Relaxed point defects in Bi2P4O13 (C2/c)

Each is one defect in a periodic cell, named by the atoms that it adds and removes. Nearby atoms may have rearranged, and its site needn't be the most stable one. Unless it was free, the lattice is the bulk crystal's, which may come from another functional.

One O vacancy (Bi12O77P24, charge +2), loosely relaxed in r2SCAN:
113
Lattice="6.0176 -10.3592 0.0093 6.0176 10.3592 0.0093 -3.7715 0 12.7448" pbc="T T T"
O 5.847 -8.931 0.588
Bi 2.224 0.022 0.735
Bi 8.092 3.576 0.688
Bi 8.14 -3.481 0.784
O 5.792 4.808 0.829
O 5.89 -2.036 0.946
O 8.524 1.235 1.094
O 2.648 -2.24 1.241
O 2.707 -4.665 1.289
O 2.729 2.239 1.282
O 2.518 4.651 1.258
O 4.272 -7.012 1.357
O 4.393 0.001 1.428
O 4.275 6.827 1.373
O 8.801 -1.204 1.517
P 5.411 -7.933 1.603
P 5.403 5.923 1.744
P 5.444 -0.964 1.871
P 2.186 -3.446 2.039
P 8.21 0.078 1.983
O 6.605 6.907 2.012
O 6.59 -7.053 2.149
P 2.177 3.413 2.067
O 6.691 -0.026 2.333
O 5.07 -8.846 2.926
O 7.526 -3.594 2.937
O 1.541 -0.005 2.884
O 7.425 3.38 2.852
O 5.085 5.273 3.174
O 5.045 -1.607 3.267
O 8.818 0.482 3.432
O 2.576 -3.388 3.486
O 2.626 3.48 3.502
P 9.993 1.439 4.013
O 3.445 -7.471 4.156
P 1.909 0.029 4.338
P 7.866 3.315 4.289
P 7.93 -3.564 4.377
O 3.506 -0.011 4.42
O 3.516 6.805 4.409
P 4.749 5.857 4.608
P 4.673 -1.026 4.704
O 7.511 -2.297 5.11
O 1.372 -1.155 5.147
O 1.496 1.298 5.078
O 7.257 2.206 5.13
O 7.783 4.601 5.076
O 5.855 6.736 5.073
O 7.429 -4.754 5.194
O 5.776 -0.138 5.187
O 4.391 -9.534 5.272
O 4.378 4.678 5.486
Bi 2.018 -3.394 5.618
O 4.257 -2.171 5.566
Bi 2.303 3.451 5.691
Bi 7.846 -0.168 5.935
Bi 0.26 0.013 7.121
Bi 6.363 3.522 7.136
O 3.929 -4.766 7.241
Bi 6.213 -3.558 7.211
O 3.833 2.188 7.191
O 3.723 9.057 7.243
O 0.762 -4.604 7.629
O 0.795 -2.177 7.598
O 6.864 1.253 7.649
O 0.732 2.297 7.563
O 2.442 -6.821 7.745
O 6.721 -1.158 7.676
O 2.402 0.102 7.699
O 0.816 4.706 7.669
O 2.347 6.953 7.781
P 3.467 1.06 8.118
P 3.538 -5.884 8.154
P 3.446 7.896 8.151
O 4.703 6.96 8.309
O 4.736 -6.871 8.413
P 0.281 -3.376 8.385
O 4.715 0.127 8.382
P 0.311 3.477 8.418
P 6.289 0.092 8.457
O 5.697 -3.357 9.341
O -0.31 0.062 9.284
O 5.724 3.521 9.27
O 3.176 1.682 9.541
O 3.222 -5.253 9.576
O 3.201 8.505 9.597
O 0.656 -3.371 9.837
O 6.732 0.058 9.878
O 0.73 3.425 9.856
P 0.108 0.075 10.724
P 6.117 3.533 10.722
O 1.69 -6.811 10.765
P 6.098 -3.368 10.793
O 1.7 0.083 10.757
O 1.675 6.961 10.829
P 2.921 -5.864 11.024
P 2.918 1.051 10.998
P 2.9 7.929 11.054
O 4.032 0.112 11.34
O 4.01 -6.822 11.395
O 4.003 6.992 11.45
O 5.639 -4.605 11.545
O -0.316 -1.152 11.52
O -0.41 1.262 11.53
O 5.679 2.298 11.483
O 5.585 4.729 11.509
O 5.594 -2.167 11.58
O 2.574 -4.732 11.933
O 2.565 2.181 11.907
O 2.553 9.083 11.933
Bi 0.118 -3.408 11.986
Bi 6.175 0.062 11.976
Bi 0.115 3.472 11.999

One O vacancy (Bi12O77P24, charge +1, atomic moments summing to 0.7 μB), loosely relaxed in r2SCAN:
113
Lattice="6.0176 -10.3592 0.0093 6.0176 10.3592 0.0093 -3.7715 0 12.7448" pbc="T T T"
O 5.827 -8.938 0.582
Bi 2.247 -0.008 0.739
Bi 8.058 3.579 0.685
Bi 8.17 -3.459 0.785
O 5.812 4.832 0.815
O 5.927 -2.027 0.95
O 8.561 1.249 1.114
O 2.704 -2.256 1.22
O 2.523 4.648 1.18
O 4.253 -7.007 1.331
O 2.717 -4.68 1.298
O 2.711 2.241 1.269
O 4.305 6.85 1.344
O 4.413 -0.004 1.437
O 8.827 -1.189 1.53
P 5.397 -7.919 1.579
P 5.431 5.95 1.736
P 5.477 -0.959 1.877
P 2.217 -3.444 2.035
P 8.239 0.093 2
P 2.167 3.438 2.031
O 6.639 6.939 1.977
O 6.574 -7.014 2.077
O 6.715 -0.005 2.326
O 7.39 3.332 2.831
O 5.086 -8.807 2.928
O 7.635 -3.588 2.937
O 1.555 -0.109 2.88
O 5.124 5.315 3.158
O 5.102 -1.606 3.275
O 8.845 0.489 3.45
O 2.615 -3.373 3.475
O 2.593 3.549 3.459
P 3.991 -8.893 4.007
O 3.422 -7.46 4.136
P 1.929 -0.067 4.334
P 7.839 3.325 4.27
P 8.024 -3.452 4.381
O 3.525 -0.046 4.399
O 3.593 6.821 4.455
P 4.866 5.905 4.621
P 4.716 -1.021 4.712
O 5.952 6.887 4.937
O 7.657 -2.111 4.985
O 7.778 4.637 4.992
O 1.449 1.165 5.074
O 7.234 2.234 5.132
O 1.442 -1.247 5.165
O 5.796 -0.107 5.193
O 4.413 -9.488 5.28
O 7.41 -4.538 5.253
Bi 1.677 3.459 5.511
O 4.622 4.762 5.532
Bi 2.037 -3.454 5.619
O 4.327 -2.177 5.57
Bi 7.862 -0.095 5.983
Bi 0.322 -0.012 7.119
Bi 6.158 3.487 7.104
O 3.917 -4.798 7.239
Bi 6.179 -3.546 7.208
O 4.013 2.121 7.293
O 3.7 9.067 7.255
O 0.697 -4.615 7.565
O 0.818 -2.194 7.638
O 0.663 2.271 7.601
O 2.35 -6.804 7.699
O 6.743 -1.168 7.673
O 2.442 0.118 7.72
O 6.802 1.247 7.717
O 0.693 4.698 7.665
O 2.317 6.963 7.808
P 3.466 -5.919 8.126
P 3.543 1.029 8.173
P 3.424 7.903 8.157
O 4.684 6.975 8.299
O 4.651 -6.924 8.426
P 0.261 -3.406 8.37
P 0.225 3.463 8.428
O 4.718 0.007 8.523
P 6.293 0.046 8.501
O -0.283 0.042 9.286
O 5.67 3.609 9.284
O 5.686 -3.323 9.353
O 3.173 -5.267 9.555
O 3.191 1.641 9.599
O 3.208 8.507 9.615
O 0.628 -3.461 9.826
O 6.797 -0.017 9.908
O 0.674 3.436 9.858
P 0.111 0.056 10.731
P 6.086 3.535 10.719
O 1.661 -6.829 10.768
P 6.099 -3.361 10.797
O 1.701 0.049 10.798
O 1.676 6.962 10.834
P 2.89 -5.871 11.001
P 2.916 1.024 11.043
P 2.908 7.919 11.064
O 3.986 -6.823 11.376
O 4.018 0.083 11.424
O 5.651 2.273 11.435
O 4.003 6.969 11.449
O 5.638 -4.604 11.537
O -0.324 -1.173 11.519
O -0.416 1.244 11.53
O 5.604 -2.17 11.607
O 5.574 4.706 11.56
O 2.547 -4.74 11.914
O 2.547 2.155 11.946
Bi 0.127 -3.445 11.975
Bi 6.186 0.066 11.986
Bi 0.082 3.474 11.998
O 2.576 9.062 11.963

One Bi vacancy (Bi11O78P24, charge -3), loosely relaxed in r2SCAN:
113
Lattice="6.0176 -10.3592 0.0093 6.0176 10.3592 0.0093 -3.7715 0 12.7448" pbc="T T T"
Bi 8.149 -3.464 0.699
O 5.506 -9.083 0.775
Bi 8.18 3.456 0.756
O 5.845 -2.221 0.851
O 5.806 4.76 0.88
O 4.471 -0.062 1.141
O 2.88 2.331 1.193
O 2.659 -4.786 1.33
O 2.746 -2.364 1.27
O 8.869 -1.238 1.262
O 8.659 1.186 1.337
O 2.489 4.733 1.322
O 4.309 6.809 1.326
O 4.278 -6.922 1.434
P 5.33 -7.965 1.718
P 5.432 -1.01 1.668
P 5.423 5.911 1.743
O 6.624 -7.11 1.927
P 2.2 3.398 1.992
O 6.625 6.89 2.015
P 2.213 -3.525 2.052
O 6.733 -0.186 2.105
P 8.295 -0.085 2.075
O 7.596 -3.402 2.908
O 1.413 -0.006 2.935
O 7.546 3.402 2.933
O 5.035 -1.622 3.128
O 5.039 -8.55 3.187
O 5.096 5.308 3.199
O 2.575 -3.527 3.519
O 8.729 -0.089 3.526
O 2.54 3.403 3.468
P 7.981 -3.485 4.349
P 1.909 -0.032 4.298
O 3.533 -0.029 4.347
O 3.539 -6.947 4.394
P 7.957 3.404 4.371
O 3.562 6.868 4.398
P 4.738 -1.007 4.549
P 4.76 -7.927 4.612
P 4.794 5.911 4.635
O 5.865 -6.982 4.985
O 5.862 -0.096 4.974
O 5.881 6.862 5.03
O 7.452 -4.692 5.104
O 7.557 -2.274 5.168
O 1.482 -1.223 5.204
O 1.55 1.175 5.208
O 7.46 2.2 5.157
O 7.527 4.627 5.161
O 4.407 -9.032 5.548
O 4.389 -2.138 5.476
O 4.442 4.779 5.54
Bi 2.008 -3.385 5.637
Bi 7.986 -0.017 5.62
Bi 1.972 3.399 5.595
Bi 6.268 -3.458 7.123
Bi 0.291 0.007 7.092
O 3.855 -4.774 7.226
Bi 6.272 3.495 7.164
O 3.818 9.032 7.214
O 3.856 2.143 7.255
O 0.701 -4.636 7.627
O 0.798 -2.218 7.627
O 6.793 1.251 7.597
O 0.734 2.288 7.611
O 0.766 4.707 7.556
O 6.736 -1.181 7.655
O 2.38 6.957 7.734
O 2.388 -6.827 7.767
O 2.4 0.071 7.77
P 3.499 -5.893 8.146
P 3.47 7.911 8.132
P 3.495 1.014 8.161
O 4.713 -6.871 8.367
P 0.285 -3.409 8.429
O 4.715 0.039 8.393
P 6.314 0.064 8.419
P 0.302 3.52 8.394
O 4.697 6.954 8.377
O 5.636 -3.459 9.248
O -0.314 0.019 9.203
O 5.687 3.533 9.312
O 3.212 -5.273 9.58
O 3.201 1.616 9.599
O 3.153 8.516 9.564
O 6.739 0.102 9.849
O 0.719 3.56 9.821
O 0.674 -3.444 9.865
P 6.043 -3.433 10.704
P 0.058 0.049 10.67
O 1.672 0.005 10.728
O 1.628 6.889 10.686
O 1.65 -6.777 10.792
P 6.069 3.549 10.775
P 2.915 -5.872 11.041
P 2.868 0.978 11.042
P 2.784 7.925 11.013
O -0.417 1.304 11.329
O 3.98 -6.855 11.397
O 5.563 -2.197 11.441
O -0.396 -1.197 11.367
O 5.591 -4.632 11.502
O 3.985 0.089 11.46
O 5.678 2.284 11.518
O 3.901 7.045 11.481
O 5.517 4.717 11.562
O 2.292 9.039 11.848
O 2.613 -4.729 11.944
O 2.464 2.118 11.917
Bi 0.019 -3.207 12.13
Bi 6.239 -0.011 12.068
Bi 0.091 3.271 12.081

One Bi vacancy (Bi11O78P24, charge -2, atomic moments summing to 0.9 μB), loosely relaxed in r2SCAN:
113
Lattice="6.0176 -10.3592 0.0093 6.0176 10.3592 0.0093 -3.7715 0 12.7448" pbc="T T T"
Bi 8.177 -3.484 0.707
O 5.495 -9.091 0.782
Bi 8.187 3.462 0.766
O 5.823 -2.248 0.862
O 5.8 4.767 0.872
O 4.43 -0.138 1.118
O 8.816 -1.227 1.249
O 2.919 2.319 1.206
O 2.671 -4.754 1.294
O 2.748 -2.341 1.287
O 8.616 1.204 1.334
O 2.51 4.717 1.317
O 4.313 6.822 1.331
O 4.288 -6.917 1.435
P 5.335 -7.965 1.718
P 5.434 -1.061 1.698
P 5.423 5.913 1.746
O 6.644 -7.125 1.915
P 2.216 3.386 1.995
O 6.63 6.886 2.021
P 2.218 -3.515 2.057
O 6.676 -0.16 2.073
P 8.262 -0.07 2.062
O 7.594 -3.396 2.904
O 1.452 -0.003 2.923
O 7.561 3.436 2.935
O 5.025 -1.625 3.145
O 5.047 -8.546 3.189
O 5.094 5.309 3.197
O 2.583 -3.545 3.521
O 8.676 -0.082 3.514
O 2.543 3.403 3.473
P 7.983 -3.477 4.345
P 1.931 -0.038 4.32
O 3.547 -6.946 4.404
O 3.542 -0.032 4.357
P 7.967 3.41 4.375
O 3.564 6.879 4.389
P 4.767 -7.926 4.617
P 4.75 -1.009 4.582
P 4.785 5.911 4.634
O 5.873 -6.985 4.994
O 5.871 -0.091 4.974
O 5.878 6.851 5.04
O 7.46 -4.689 5.098
O 7.459 2.203 5.148
O 7.554 -2.27 5.166
O 1.474 -1.239 5.165
O 1.544 1.184 5.166
O 7.537 4.629 5.174
O 4.412 -9.039 5.546
O 4.399 -2.137 5.501
O 4.421 4.78 5.536
Bi 1.999 -3.441 5.647
Bi 7.995 -0.006 5.63
Bi 1.983 3.452 5.595
Bi 6.265 -3.454 7.123
Bi 0.265 0.004 7.124
O 3.839 -4.772 7.225
O 3.856 2.151 7.242
Bi 6.271 3.481 7.163
O 3.822 9.04 7.217
O 0.709 -4.629 7.637
O 0.795 -2.211 7.627
O 6.731 -1.181 7.648
O 6.791 1.249 7.591
O 0.721 2.276 7.626
O 0.772 4.697 7.554
O 2.392 0.085 7.748
O 2.377 6.965 7.73
O 2.382 -6.833 7.771
P 3.489 -5.894 8.146
P 3.491 1.021 8.146
P 3.468 7.914 8.13
O 4.71 -6.865 8.37
P 0.279 -3.401 8.428
O 4.707 0.04 8.377
P 6.304 0.064 8.413
P 0.295 3.517 8.396
O 4.695 6.954 8.37
O -0.327 -0.017 9.226
O 5.637 -3.464 9.253
O 5.695 3.524 9.312
O 3.205 -5.275 9.582
O 3.204 1.624 9.585
O 3.155 8.52 9.562
O 6.727 0.1 9.844
O 0.713 3.562 9.826
O 0.658 -3.424 9.871
P 6.049 -3.436 10.706
P 0.071 0.048 10.688
O 1.68 0.019 10.722
O 1.633 6.889 10.687
O 1.658 -6.792 10.797
P 6.079 3.545 10.771
P 2.914 -5.874 11.042
P 2.881 0.991 11.03
P 2.788 7.929 11.009
O -0.399 1.309 11.333
O 3.986 -6.846 11.404
O -0.363 -1.188 11.421
O 3.994 0.097 11.446
O 5.602 -4.638 11.509
O 5.565 -2.206 11.453
O 5.674 2.294 11.528
O 5.533 4.728 11.549
O 3.906 7.045 11.472
O 2.294 9.038 11.846
O 2.598 -4.731 11.943
O 2.477 2.127 11.912
Bi 0.004 -3.275 12.105
Bi 6.243 -0.012 12.054
Bi 0.1 3.302 12.064

One P vacancy (Bi12O78P23, charge -5), loosely relaxed in r2SCAN:
113
Lattice="6.0176 -10.3592 0.0093 6.0176 10.3592 0.0093 -3.7715 0 12.7448" pbc="T T T"
O 5.877 -9.025 0.473
Bi 2.069 0.058 0.7
Bi 8.13 -3.453 0.801
O 5.654 4.774 0.842
O 5.734 -2.159 0.914
Bi 8.205 3.395 0.951
O 4.326 -7.134 1.106
O 2.604 -2.297 1.178
O 8.571 1.133 1.202
O 2.695 2.208 1.215
O 2.525 4.624 1.181
O 2.712 -4.716 1.259
O 8.688 -1.273 1.29
O 4.278 -0.08 1.337
O 4.25 6.855 1.393
P 5.355 -8.144 1.657
P 5.358 -1.005 1.796
P 5.349 5.903 1.76
O 6.554 -7.057 1.91
O 6.595 6.851 1.938
P 2.183 -3.496 2.002
O 6.594 -0.056 2.037
P 2.086 3.395 1.995
P 8.198 -0.063 2.072
O 1.556 -0.136 2.818
O 5.034 -8.913 2.851
O 7.584 -3.51 2.946
O 7.306 3.351 2.93
O 5.031 -1.578 3.233
O 5.076 5.323 3.207
O 2.552 -3.436 3.444
O 2.542 3.462 3.407
O 8.627 -0.011 3.487
O 3.474 -6.486 4.027
P 1.875 -0.111 4.296
P 8.086 3.578 4.275
P 8 -3.426 4.401
O 3.466 -0.015 4.381
O 3.585 6.924 4.368
P 4.732 -0.923 4.693
P 4.811 5.974 4.654
O 1.416 -1.341 5.031
O 1.325 1.089 5.022
O 5.892 6.964 4.956
O 7.556 -2.195 5.13
O 5.791 0.015 5.085
O 7.339 4.704 5.088
O 7.542 -4.6 5.24
O 7.667 2.357 5.194
O 5.821 -6.774 5.413
Bi 1.981 -3.463 5.629
O 4.366 -2.092 5.557
Bi 1.699 3.401 5.587
O 4.509 4.888 5.607
Bi 8.353 0.286 5.765
O 4.162 -9.281 6.372
Bi -0.078 0.256 6.979
Bi 6.314 3.453 6.964
Bi 6.326 -3.501 7.076
O 3.907 8.843 7.197
O 3.888 -4.715 7.296
O 4.162 2.153 7.293
O 0.754 -4.669 7.595
O 0.786 -2.243 7.631
O 2.56 0.16 7.601
O 2.424 -6.8 7.731
O 6.945 1.211 7.667
O 6.835 -1.255 7.761
O 0.745 2.255 7.836
O 0.846 4.754 7.827
O 2.408 6.848 7.804
P 3.516 -5.88 8.141
P 3.645 1.016 8.096
P 3.524 7.778 8.143
P 0.329 -3.449 8.392
O 4.726 -6.821 8.486
O 4.842 0.035 8.501
P 6.431 0.016 8.457
P 0.301 3.53 8.511
O 4.737 6.825 8.462
O 5.752 3.593 9.224
O 5.675 -3.416 9.306
O -0.497 0.073 9.264
O 3.249 1.637 9.549
O 3.157 -5.277 9.597
O 3.21 8.45 9.569
O 0.751 -3.493 9.846
O 6.875 0.064 9.909
O 0.687 3.519 9.971
O 1.629 0.063 10.601
P 6.068 -3.404 10.746
P 0.028 0.039 10.657
P 6.079 3.512 10.675
O 1.664 -6.895 10.783
O 1.66 6.913 10.786
P 2.858 1.009 10.945
P 2.87 -5.916 11.021
P 2.89 7.868 11.011
O 3.985 -6.837 11.398
O -0.334 -1.221 11.428
O 3.93 0.052 11.385
O 5.599 2.243 11.355
O 3.981 6.918 11.406
O 5.632 -4.621 11.545
O 5.594 -2.193 11.529
O -0.437 1.212 11.523
O 5.582 4.691 11.495
O 2.501 -4.791 11.934
O 2.451 2.1 11.876
O 2.548 9.002 11.912
Bi 0.107 -3.486 11.981
Bi 6.134 0.098 11.993
Bi 0.097 3.441 12.077

One interstitial Bi atom (Bi13O78P24, charge +3), loosely relaxed in r2SCAN:
115
Lattice="6.0176 -10.3592 0.0093 6.0176 10.3592 0.0093 -3.7715 0 12.7448" pbc="T T T"
Bi 2.027 -0.189 0.638
Bi 8.095 -3.377 0.738
Bi 8.547 3.431 0.742
O 5.763 -2.001 0.789
O 5.861 -9.221 0.906
O 2.479 -2.335 1.163
O 8.757 -1.215 1.248
O 3.037 2.358 1.193
O 5.285 4.292 1.246
O 8.244 -5.639 1.31
O 4.623 -7.023 1.376
O 2.961 -4.719 1.357
O 4.371 0.106 1.444
O 8.79 1.208 1.372
O 4.221 6.64 1.41
O 6.624 6.416 1.613
P 5.45 -0.929 1.763
P 5.529 -8.128 1.864
P 5.269 5.701 1.875
P 2.144 -3.593 1.969
O 6.682 0.048 2.029
P 2.273 3.432 2.023
P 8.314 -0.039 2.099
O 6.858 -7.424 2.373
Bi 4.975 2.373 2.485
O 1.57 -0.108 2.84
O 7.574 -3.264 2.881
O 7.307 3.305 2.905
O 5.006 -8.696 3.235
O 5.092 -1.588 3.157
O 2.268 -3.411 3.437
O 3.072 3.411 3.352
O 5.181 5.363 3.402
O 8.654 -0.104 3.55
O 3.418 -7.051 4.18
P 7.938 -3.439 4.327
P 1.948 -0.021 4.293
O 3.567 0.043 4.305
P 7.855 3.385 4.344
O 3.523 6.93 4.39
P 4.651 -7.957 4.621
P 4.775 -0.949 4.602
P 4.723 6.014 4.809
O 5.876 0.011 4.931
O 5.73 -6.981 4.97
O 7.422 -4.71 4.968
O 1.497 1.249 4.981
O 7.503 4.666 5.059
O 7.487 -2.269 5.198
O 1.498 -1.183 5.16
O 7.346 2.223 5.176
O 5.796 6.961 5.229
O 4.395 -2.059 5.512
O 4.253 -9.009 5.595
Bi 1.965 -3.423 5.659
Bi 8.012 0.017 5.71
Bi 1.85 3.477 5.69
O 4.332 4.869 5.676
Bi 6.242 -3.336 7.081
Bi 0.234 -0.051 7.09
O 3.822 -4.712 7.159
Bi 6.215 3.494 7.174
O 3.813 9.094 7.233
O 3.744 2.234 7.271
O 0.78 4.709 7.443
O 0.661 2.305 7.464
O 0.724 -4.62 7.647
O 0.826 -2.201 7.592
O 6.663 -1.112 7.584
O 2.36 -6.784 7.702
O 6.787 1.303 7.667
O 2.36 7.018 7.729
O 2.327 0.142 7.78
P 3.456 -5.835 8.066
P 3.466 7.944 8.122
P 3.42 1.084 8.171
O 4.69 -6.802 8.32
P 0.246 3.534 8.257
O 4.703 6.992 8.345
P 0.276 -3.377 8.392
O 4.656 0.13 8.394
P 6.244 0.097 8.414
O 5.753 -3.35 9.267
O -0.288 -0.049 9.256
O 5.591 3.502 9.318
O 3.2 -5.216 9.516
O 3.145 1.666 9.64
O 3.176 8.533 9.583
O 0.748 3.521 9.674
O 0.679 -3.359 9.839
O 6.67 0.011 9.853
O 1.664 -6.803 10.648
P 6.105 -3.372 10.72
P 0.074 0.06 10.704
P 6.105 3.529 10.721
O 1.663 0.048 10.819
O 1.683 6.961 10.839
P 2.875 -5.832 10.942
P 2.937 7.893 11.016
P 2.867 1.034 11.074
O 3.951 -6.796 11.353
O -0.48 1.291 11.402
O 4.042 6.948 11.363
O 5.625 -4.606 11.464
O 5.582 -2.192 11.533
O 3.989 0.125 11.471
O -0.385 -1.129 11.555
O 5.721 2.314 11.57
O 5.626 4.707 11.573
Bi 0.083 3.485 11.723
O 2.497 -4.715 11.856
Bi 0.178 -3.418 11.967
Bi 6.126 -0.036 11.99
O 2.485 2.142 12.015
O 2.628 9.03 11.96

One interstitial P atom (Bi12O78P25, charge +5), loosely relaxed in r2SCAN:
115
Lattice="6.0176 -10.3592 0.0093 6.0176 10.3592 0.0093 -3.7715 0 12.7448" pbc="T T T"
Bi 2.071 -0.127 0.74
O 5.53 -1.958 0.804
Bi 8.159 3.355 0.793
O 5.696 -9.06 0.912
O 7.907 -5.323 1.041
O 8.33 -1.412 1.034
O 2.651 2.488 1.14
O 5.661 4.475 1.126
O 2.525 -4.698 1.19
O 2.405 -2.272 1.243
O 8.703 1.042 1.23
O 4.255 -6.986 1.455
O 4.119 0.056 1.511
P 5.261 -0.857 1.806
P 1.906 3.556 1.783
O 4.005 6.281 1.818
P 5.234 -8.024 1.876
P 8.095 -0.164 1.936
O 6.506 0.102 1.896
P 2.054 -3.522 2.025
O 6.403 6.788 1.986
P 5.476 5.57 2.078
P 8.661 -4.634 2.23
O 6.527 -7.062 2.285
O 1.568 -0.038 2.909
O 7.655 3.526 2.931
O 7.82 -3.621 2.977
O 2.722 4.31 2.99
O 5.125 -1.574 3.2
O 4.957 -8.623 3.285
O 8.52 -0.347 3.354
O 2.433 -3.529 3.46
O 5.291 5.133 3.551
P 1.99 -0.072 4.352
O 3.581 -0.059 4.413
P 8.021 3.438 4.386
O 3.595 -6.906 4.47
O 3.652 6.74 4.52
P 4.747 -7.939 4.746
P 8.102 -3.552 4.657
P 4.8 -1.016 4.682
P 4.917 5.848 4.972
O 5.917 -7.084 5.087
O 7.587 -2.267 5.135
O 1.48 -1.267 5.15
O 5.901 -0.112 5.11
O 1.556 1.174 5.105
O 7.496 2.18 5.061
O 7.486 -4.772 5.206
O 7.55 4.622 5.216
O 5.941 6.864 5.28
O 4.431 -2.195 5.525
O 4.331 -9.065 5.631
Bi 8.081 0.086 5.597
Bi 2.141 -3.449 5.703
Bi 1.986 3.243 5.941
O 4.489 4.755 5.866
Bi 0.253 -0.191 7.102
O 3.999 9.002 7.125
O 3.948 -4.824 7.169
O 3.762 2.122 7.233
Bi 6.373 3.439 7.175
Bi 6.226 -3.445 7.251
O 6.904 1.146 7.518
O 0.908 -2.286 7.623
O 0.79 2.249 7.603
O 0.895 4.658 7.583
O 2.511 -6.922 7.681
O 2.431 -0.032 7.74
O 2.446 7.013 7.665
O 0.841 -4.712 7.767
O 6.727 -1.283 7.838
P 3.556 -5.934 8.088
P 3.482 0.95 8.123
P 3.585 7.902 8.052
O 4.772 6.894 8.321
P 0.341 -3.451 8.439
O 4.765 0.107 8.43
P 6.364 0.056 8.43
P 0.348 3.49 8.394
O 4.799 -6.856 8.452
O 5.584 -3.738 9.348
O -0.235 -0.066 9.28
O 5.792 3.333 9.334
O 3.173 -5.282 9.484
O 3.347 8.591 9.483
O 3.125 1.567 9.57
O 0.86 3.466 9.804
O 0.672 -3.328 9.905
O 6.808 0.238 9.862
O 1.674 7.144 10.475
P 6.167 -3.486 10.72
P 0.044 0.02 10.741
P 6.157 3.467 10.774
O 1.72 -6.78 10.886
O 1.677 -0.056 10.902
P 2.914 8 10.879
P 2.929 -5.768 10.966
P 2.857 1.002 10.997
O 5.596 -2.186 11.34
O 4.065 -6.627 11.432
O 4 0.052 11.393
O -0.428 1.287 11.43
O 3.897 6.974 11.359
O 5.513 4.64 11.508
O -0.446 -1.146 11.589
O 5.771 2.246 11.619
O 2.552 -4.542 11.748
O -0.009 5.741 11.675
Bi 0.251 3.425 11.847
O 2.55 9.122 11.813
O 2.544 2.125 11.918
Bi -0.065 -3.553 11.988
Bi 3.432 -2.094 11.982
Bi 6.398 0.121 11.974

One interstitial P atom (Bi12O78P25, charge +4, atomic moments summing to 0.6 μB), loosely relaxed in r2SCAN:
115
Lattice="6.0176 -10.3592 0.0093 6.0176 10.3592 0.0093 -3.7715 0 12.7448" pbc="T T T"
O 5.622 -1.975 0.836
Bi 2.091 -0.098 0.754
Bi 8.211 3.388 0.808
O 7.785 -5.462 0.897
O 5.739 -9.051 0.954
O 5.661 4.507 1.067
O 2.558 -4.678 1.21
O 2.419 -2.255 1.235
O 8.576 -1.306 1.212
O 2.704 2.482 1.208
O 8.732 1.143 1.287
O 4.338 -6.954 1.477
O 4.184 0.037 1.477
O 4.017 6.349 1.695
P 5.327 -0.858 1.813
P 1.962 3.587 1.824
P 5.305 -8.005 1.921
P 8.528 -4.412 1.889
O 6.576 0.086 1.936
O 6.403 6.807 1.928
P 2.038 -3.5 2.013
P 8.178 -0.06 2.032
P 5.425 5.612 2.003
O 6.613 -7.129 2.405
O 2.733 4.515 2.848
O 7.759 -3.564 2.948
O 1.581 -0.055 2.918
O 7.655 3.472 2.937
O 5.143 -1.562 3.21
O 4.951 -8.616 3.318
O 2.391 -3.489 3.457
O 8.561 -0.154 3.468
O 5.277 5.173 3.481
P 1.991 -0.065 4.364
O 3.584 -0.054 4.42
P 8.004 3.427 4.398
O 3.575 -6.915 4.501
O 3.634 6.77 4.478
P 8.083 -3.564 4.567
P 4.805 -1.008 4.688
P 4.732 -7.946 4.773
P 4.878 5.856 4.896
O 5.889 -7.082 5.142
O 7.579 -2.285 5.11
O 5.9 -0.101 5.124
O 1.56 1.189 5.103
O 7.469 2.194 5.112
O 7.481 -4.774 5.171
O 1.477 -1.249 5.173
O 7.524 4.633 5.188
O 5.91 6.858 5.25
O 4.434 -2.189 5.526
O 4.316 -9.069 5.663
Bi 2.092 -3.455 5.686
Bi 8.07 0.083 5.667
O 4.461 4.749 5.785
Bi 1.975 3.274 5.932
O 3.937 -4.825 7.125
Bi 0.24 -0.166 7.131
Bi 6.242 -3.427 7.17
Bi 6.335 3.445 7.153
O 3.965 9.006 7.163
O 3.729 2.132 7.316
O 6.856 1.179 7.54
O 2.497 -6.924 7.622
O 0.866 -2.278 7.617
O 0.792 2.254 7.616
O 0.891 4.659 7.561
O 0.832 -4.702 7.735
O 2.42 6.998 7.674
O 6.757 -1.256 7.802
O 2.383 -0.014 7.803
P 3.542 -5.939 8.035
P 3.558 7.884 8.065
P 3.462 0.941 8.188
O 4.747 6.868 8.295
O 4.787 -6.855 8.409
P 0.315 -3.455 8.422
O 4.739 0.043 8.373
P 6.331 0.056 8.421
P 0.338 3.501 8.385
O 5.653 -3.705 9.281
O -0.274 -0.031 9.297
O 5.739 3.385 9.314
O 3.144 -5.299 9.432
O 3.32 8.534 9.51
O 3.206 1.488 9.671
O 0.832 3.507 9.803
O 0.637 -3.343 9.886
O 6.751 0.238 9.858
O 1.72 6.997 10.564
P 6.176 -3.465 10.671
P 6.138 3.468 10.75
O 1.712 -6.863 10.809
P 0.059 0.014 10.752
P 2.91 -5.838 10.899
O 1.662 -0.095 10.883
P 2.926 7.94 10.92
P 2.875 0.892 11.094
O 4.062 -6.698 11.315
O 5.676 -2.12 11.254
O 3.946 6.942 11.381
O 3.976 -0.07 11.538
O -0.405 1.278 11.469
O 5.576 4.657 11.521
O 5.805 -4.55 11.647
O -0.467 -1.149 11.584
O 5.718 2.254 11.587
O 2.498 -4.63 11.691
O 2.539 9.06 11.837
Bi 0.221 3.399 11.853
Bi -0.008 -3.525 11.984
Bi 6.318 0.116 11.971
O 2.527 2.038 11.984
Bi 3.744 -2.516 12.426
